Relaxed structures from a DFT study of SiI2 adsorbed on Si-terminated NbSi2(10-12)

They can include metastable forms and reference structures, such as a clean host or a free molecule. Learned potentials proposed many of the starting structures, and made any amorphous part.

A slab (I2Nb27Si61), relaxed in rev-vdW-DF2 with the first 45 atoms held:
90
Lattice="14.3393 0 0 -4.658 10.7008 0 0 0 25" pbc="T T F"
Si 10.837 1.617 6
Si 6.56 2.243 6.037
Si -0.275 5.184 6
Si 9.787 5.81 6.037
Si 2.952 8.751 6
Si -1.325 9.377 6.037
Si 13.782 0.504 6.487
Si 2.67 4.071 6.487
Si 5.897 7.638 6.487
Nb 8.364 0.541 6.881
Si 4.105 1.081 6.863
Nb 11.592 4.108 6.881
Si 7.332 4.648 6.863
Nb 0.479 7.674 6.881
Si 10.559 8.215 6.863
Nb 0.284 2.986 7.313
Nb 3.511 6.553 7.313
Nb 6.738 10.12 7.313
Nb 1.702 0.082 7.744
Nb 4.929 3.648 7.744
Nb 8.156 7.215 7.744
Si 9.119 3.031 7.763
Si -1.993 6.598 7.763
Si 1.234 10.165 7.763
Si 12.238 1.901 8.138
Si 1.126 5.468 8.138
Si 4.353 9.035 8.138
Si 6.803 2.023 8.588
Si 2.526 2.649 8.626
Si 10.03 5.59 8.588
Si 5.753 6.216 8.626
Si -1.082 9.157 8.588
Si 8.981 9.783 8.626
Si 9.748 0.911 9.076
Si -1.364 4.478 9.076
Si 1.863 8.045 9.076
Nb 4.331 0.947 9.47
Si 0.071 1.487 9.451
Nb 7.558 4.514 9.47
Si 3.298 5.054 9.451
Nb 10.785 8.081 9.47
Si 6.525 8.621 9.451
Nb 10.589 3.393 9.901
Nb -0.523 6.96 9.901
Nb 2.704 10.526 9.901
Nb 12.005 0.497 10.312
Si 5.086 3.424 10.322
Nb 0.896 4.054 10.31
Si 8.29 6.99 10.311
Nb 4.117 7.626 10.303
Si -2.792 10.554 10.32
Si 8.216 2.308 10.715
Si 11.452 5.855 10.739
Si 0.334 9.444 10.713
Si 12.838 3.067 11.168
Si 5.954 6 11.234
Si 1.727 6.629 11.173
Si 9.177 9.568 11.215
Si 4.948 10.195 11.181
Si 2.732 2.431 11.251
Si 5.701 1.333 11.718
Si 8.943 4.921 11.704
Si -2.173 8.45 11.731
Nb 0.316 1.384 12.033
Nb 3.543 4.947 12.034
Nb 6.759 8.516 12.026
Si 10.497 1.852 12.208
Si -0.639 5.451 12.198
Si 2.582 9.023 12.205
Nb 3.356 0.203 12.414
Nb 6.577 3.788 12.423
Nb 9.8 7.368 12.408
Nb 7.958 0.846 12.858
Si 1.176 3.797 12.947
Nb 11.2 4.434 12.913
Si 4.391 7.34 12.943
Nb 0.103 8.024 12.859
Si 12.304 0.175 12.964
Si 4.184 2.642 13.223
Si 7.393 6.23 13.224
Si -3.711 9.811 13.178
Si 12.843 2.571 13.541
Si 8.892 3.186 13.476
Si 1.716 6.171 13.568
Si -2.106 6.853 13.648
Si 4.894 9.689 13.576
Si 1.035 10.417 13.601
Si 10.22 7.297 14.894
I 10.369 4.749 15.773
I 9.966 8.708 16.925

A slab (I2Nb27Si61), relaxed in rev-vdW-DF2 with the first 45 atoms held:
90
Lattice="14.3393 0 0 -4.658 10.7008 0 0 0 25" pbc="T T F"
Si 10.837 1.617 6
Si 6.56 2.243 6.037
Si -0.275 5.184 6
Si 9.787 5.81 6.037
Si 2.952 8.751 6
Si -1.325 9.377 6.037
Si 13.782 0.504 6.487
Si 2.67 4.071 6.487
Si 5.897 7.638 6.487
Nb 8.364 0.541 6.881
Si 4.105 1.081 6.863
Nb 11.592 4.108 6.881
Si 7.332 4.648 6.863
Nb 0.479 7.674 6.881
Si 10.559 8.215 6.863
Nb 0.284 2.986 7.313
Nb 3.511 6.553 7.313
Nb 6.738 10.12 7.313
Nb 1.702 0.082 7.744
Nb 4.929 3.648 7.744
Nb 8.156 7.215 7.744
Si 9.119 3.031 7.763
Si -1.993 6.598 7.763
Si 1.234 10.165 7.763
Si 12.238 1.901 8.138
Si 1.126 5.468 8.138
Si 4.353 9.035 8.138
Si 6.803 2.023 8.588
Si 2.526 2.649 8.626
Si 10.03 5.59 8.588
Si 5.753 6.216 8.626
Si -1.082 9.157 8.588
Si 8.981 9.783 8.626
Si 9.748 0.911 9.076
Si -1.364 4.478 9.076
Si 1.863 8.045 9.076
Nb 4.331 0.947 9.47
Si 0.071 1.487 9.451
Nb 7.558 4.514 9.47
Si 3.298 5.054 9.451
Nb 10.785 8.081 9.47
Si 6.525 8.621 9.451
Nb 10.589 3.393 9.901
Nb -0.523 6.96 9.901
Nb 2.704 10.526 9.901
Nb 12.009 0.484 10.33
Si 5.079 3.425 10.322
Nb 0.891 4.056 10.306
Si 8.304 7.003 10.329
Nb 4.11 7.619 10.294
Si -2.791 10.558 10.32
Si 8.225 2.297 10.715
Si 11.469 5.856 10.699
Si 0.333 9.439 10.709
Si 12.833 3.05 11.157
Si 1.724 6.621 11.173
Si 9.204 9.551 11.173
Si 4.943 10.197 11.182
Si 2.726 2.426 11.252
Si 5.973 6.029 11.265
Si 5.703 1.33 11.708
Si 8.95 4.911 11.713
Si -2.146 8.44 11.696
Nb 0.302 1.363 12.041
Nb 3.544 4.942 12.035
Nb 6.743 8.529 12.046
Si 10.471 1.89 12.237
Si -0.654 5.449 12.196
Si 2.567 9.023 12.196
Nb 3.358 0.198 12.412
Nb 6.552 3.791 12.421
Nb 9.85 7.344 12.392
Nb 7.948 0.836 12.846
Si 1.162 3.785 12.943
Nb 11.213 4.455 12.89
Si 4.35 7.338 12.932
Nb 0.083 8.003 12.861
Si 12.278 0.255 12.972
Si 4.196 2.626 13.21
Si -3.682 9.779 13.151
Si 7.423 6.204 13.311
Si 8.83 3.172 13.531
Si 12.881 2.636 13.553
Si 1.696 6.152 13.572
Si -2.154 6.866 13.611
Si 4.863 9.664 13.592
Si 1.024 10.411 13.595
Si 8.272 8.344 14.104
I 9.998 4.215 15.583
I 7.993 8.898 16.496

A slab (I2Nb27Si61), relaxed in rev-vdW-DF2 with the first 45 atoms held:
90
Lattice="14.3393 0 0 -4.658 10.7008 0 0 0 25" pbc="T T F"
Si 10.837 1.617 6
Si 6.56 2.243 6.037
Si -0.275 5.184 6
Si 9.787 5.81 6.037
Si 2.952 8.751 6
Si -1.325 9.377 6.037
Si 13.782 0.504 6.487
Si 2.67 4.071 6.487
Si 5.897 7.638 6.487
Nb 8.364 0.541 6.881
Si 4.105 1.081 6.863
Nb 11.592 4.108 6.881
Si 7.332 4.648 6.863
Nb 0.479 7.674 6.881
Si 10.559 8.215 6.863
Nb 0.284 2.986 7.313
Nb 3.511 6.553 7.313
Nb 6.738 10.12 7.313
Nb 1.702 0.082 7.744
Nb 4.929 3.648 7.744
Nb 8.156 7.215 7.744
Si 9.119 3.031 7.763
Si -1.993 6.598 7.763
Si 1.234 10.165 7.763
Si 12.238 1.901 8.138
Si 1.126 5.468 8.138
Si 4.353 9.035 8.138
Si 6.803 2.023 8.588
Si 2.526 2.649 8.626
Si 10.03 5.59 8.588
Si 5.753 6.216 8.626
Si -1.082 9.157 8.588
Si 8.981 9.783 8.626
Si 9.748 0.911 9.076
Si -1.364 4.478 9.076
Si 1.863 8.045 9.076
Nb 4.331 0.947 9.47
Si 0.071 1.487 9.451
Nb 7.558 4.514 9.47
Si 3.298 5.054 9.451
Nb 10.785 8.081 9.47
Si 6.525 8.621 9.451
Nb 10.589 3.393 9.901
Nb -0.523 6.96 9.901
Nb 2.704 10.526 9.901
Nb 12.006 0.49 10.307
Si 5.111 3.433 10.347
Nb 0.883 4.067 10.308
Si 8.308 6.99 10.325
Nb 4.124 7.626 10.318
Si -2.808 10.55 10.322
Si 8.21 2.324 10.73
Si 11.439 5.874 10.712
Si 0.329 9.429 10.71
Si 2.691 2.408 11.174
Si 12.835 3.065 11.174
Si 1.714 6.644 11.191
Si 4.959 10.194 11.161
Si 5.953 5.977 11.253
Si 9.18 9.564 11.264
Si 5.725 1.323 11.72
Si 8.923 4.893 11.71
Si -2.18 8.462 11.717
Nb 0.308 1.382 12.034
Nb 3.509 4.95 12.022
Nb 6.764 8.507 12.034
Si 10.463 1.887 12.182
Si -0.656 5.461 12.207
Si 2.555 9.035 12.207
Nb 3.346 0.216 12.416
Nb 9.81 7.339 12.414
Nb 6.563 3.778 12.522
Si 12.264 0.232 12.941
Nb 8.006 0.867 12.87
Si 1.155 3.771 12.948
Nb 11.185 4.44 12.865
Nb 0.076 8.011 12.868
Si 4.359 7.299 12.97
Si 4.066 2.671 13.141
Si 7.425 6.239 13.201
Si -3.679 9.773 13.214
Si 4.86 9.611 13.53
Si 12.829 2.61 13.571
Si 8.96 3.298 13.602
Si 1.635 6.117 13.583
Si -2.2 6.852 13.598
Si 0.955 10.403 13.607
Si 7.163 1.075 15.21
I 5.975 3.356 15.613
I 2.266 10.472 17.299

A slab (I2Nb27Si61), relaxed in rev-vdW-DF2 with the first 45 atoms held:
90
Lattice="14.3393 0 0 -4.658 10.7008 0 0 0 25" pbc="T T F"
Si 10.837 1.617 6
Si 6.56 2.243 6.037
Si -0.275 5.184 6
Si 9.787 5.81 6.037
Si 2.952 8.751 6
Si -1.325 9.377 6.037
Si 13.782 0.504 6.487
Si 2.67 4.071 6.487
Si 5.897 7.638 6.487
Nb 8.364 0.541 6.881
Si 4.105 1.081 6.863
Nb 11.592 4.108 6.881
Si 7.332 4.648 6.863
Nb 0.479 7.674 6.881
Si 10.559 8.215 6.863
Nb 0.284 2.986 7.313
Nb 3.511 6.553 7.313
Nb 6.738 10.12 7.313
Nb 1.702 0.082 7.744
Nb 4.929 3.648 7.744
Nb 8.156 7.215 7.744
Si 9.119 3.031 7.763
Si -1.993 6.598 7.763
Si 1.234 10.165 7.763
Si 12.238 1.901 8.138
Si 1.126 5.468 8.138
Si 4.353 9.035 8.138
Si 6.803 2.023 8.588
Si 2.526 2.649 8.626
Si 10.03 5.59 8.588
Si 5.753 6.216 8.626
Si -1.082 9.157 8.588
Si 8.981 9.783 8.626
Si 9.748 0.911 9.076
Si -1.364 4.478 9.076
Si 1.863 8.045 9.076
Nb 4.331 0.947 9.47
Si 0.071 1.487 9.451
Nb 7.558 4.514 9.47
Si 3.298 5.054 9.451
Nb 10.785 8.081 9.47
Si 6.525 8.621 9.451
Nb 10.589 3.393 9.901
Nb -0.523 6.96 9.901
Nb 2.704 10.526 9.901
Si 5.09 3.438 10.32
Si 8.304 6.989 10.321
Nb 4.121 7.618 10.337
Si -2.804 10.555 10.316
Nb 12.004 0.497 10.379
Nb 0.901 4.099 10.431
Si 8.198 2.293 10.744
Si 11.402 5.874 10.714
Si 0.315 9.437 10.721
Si 2.82 2.413 11.123
Si 9.242 9.532 11.139
Si 4.904 10.07 11.1
Si 12.863 3.093 11.221
Si 5.998 5.987 11.203
Si 1.767 6.706 11.195
Si 5.736 1.339 11.659
Si 8.896 4.908 11.739
Si -2.162 8.446 11.706
Nb 0.312 1.355 12.042
Nb 3.579 4.952 12.031
Nb 6.802 8.508 12.033
Si 10.391 2.064 12.139
Si -0.823 5.479 12.128
Si 2.484 9.015 12.063
Nb 3.336 0.225 12.408
Nb 6.552 3.771 12.427
Nb 9.788 7.347 12.413
Nb 7.972 0.806 12.927
Nb 11.149 4.445 12.881
Nb 0.089 8.032 12.913
Si 4.535 7.331 13.001
Si 8.152 10.581 13.142
Si 1.701 3.258 13.17
Si 1.3 5.574 13.241
Si 7.321 6.223 13.249
Si -3.68 9.738 13.233
Si 4.176 2.639 13.251
Si 5.735 10.645 13.255
Si 12.619 2.436 13.562
Si 8.832 3.322 13.646
Si -2.244 6.882 13.621
Si 0.954 10.525 13.563
Si 3.802 9.226 14.375
I 1.51 7.949 15.468
I 5.172 9.159 16.53

A slab (I2Nb27Si61), relaxed in rev-vdW-DF2 with the first 45 atoms held:
90
Lattice="14.3393 0 0 -4.658 10.7008 0 0 0 25" pbc="T T F"
Si 10.837 1.617 6
Si 6.56 2.243 6.037
Si -0.275 5.184 6
Si 9.787 5.81 6.037
Si 2.952 8.751 6
Si -1.325 9.377 6.037
Si 13.782 0.504 6.487
Si 2.67 4.071 6.487
Si 5.897 7.638 6.487
Nb 8.364 0.541 6.881
Si 4.105 1.081 6.863
Nb 11.592 4.108 6.881
Si 7.332 4.648 6.863
Nb 0.479 7.674 6.881
Si 10.559 8.215 6.863
Nb 0.284 2.986 7.313
Nb 3.511 6.553 7.313
Nb 6.738 10.12 7.313
Nb 1.702 0.082 7.744
Nb 4.929 3.648 7.744
Nb 8.156 7.215 7.744
Si 9.119 3.031 7.763
Si -1.993 6.598 7.763
Si 1.234 10.165 7.763
Si 12.238 1.901 8.138
Si 1.126 5.468 8.138
Si 4.353 9.035 8.138
Si 6.803 2.023 8.588
Si 2.526 2.649 8.626
Si 10.03 5.59 8.588
Si 5.753 6.216 8.626
Si -1.082 9.157 8.588
Si 8.981 9.783 8.626
Si 9.748 0.911 9.076
Si -1.364 4.478 9.076
Si 1.863 8.045 9.076
Nb 4.331 0.947 9.47
Si 0.071 1.487 9.451
Nb 7.558 4.514 9.47
Si 3.298 5.054 9.451
Nb 10.785 8.081 9.47
Si 6.525 8.621 9.451
Nb 10.589 3.393 9.901
Nb -0.523 6.96 9.901
Nb 2.704 10.526 9.901
Nb 12.012 0.489 10.3
Si 5.084 3.429 10.324
Nb 0.894 4.055 10.305
Si 8.307 6.994 10.331
Nb 4.12 7.628 10.311
Si -2.792 10.572 10.318
Si 8.221 2.303 10.711
Si 11.457 5.871 10.713
Si 0.334 9.434 10.714
Si 12.829 3.062 11.179
Si 5.951 5.994 11.241
Si 1.723 6.637 11.18
Si 4.945 10.201 11.177
Si 2.727 2.433 11.257
Si 9.194 9.554 11.284
Si 5.71 1.333 11.71
Si 8.933 4.889 11.706
Si -2.22 8.476 11.774
Nb 0.299 1.395 12.034
Nb 3.538 4.955 12.037
Nb 6.754 8.525 12.032
Si 10.455 1.892 12.202
Si -0.619 5.442 12.186
Si 2.582 9.032 12.218
Nb 3.367 0.207 12.407
Nb 6.587 3.775 12.414
Nb 9.808 7.306 12.45
Si 12.25 0.226 12.936
Nb 7.968 0.89 12.868
Si 1.169 3.793 12.945
Nb 11.194 4.435 12.862
Nb 0.073 8.018 12.864
Si 4.39 7.376 12.951
Si 4.196 2.639 13.214
Si 7.399 6.21 13.219
Si -3.699 9.907 13.278
Si 12.798 2.586 13.584
Si 8.926 3.288 13.606
Si 1.704 6.175 13.58
Si -2.155 6.773 13.592
Si 4.954 9.761 13.582
Si 1.039 10.427 13.595
Si 9.768 8.267 14.857
I 7.887 9.216 16.238
I -2.737 8.059 16.588
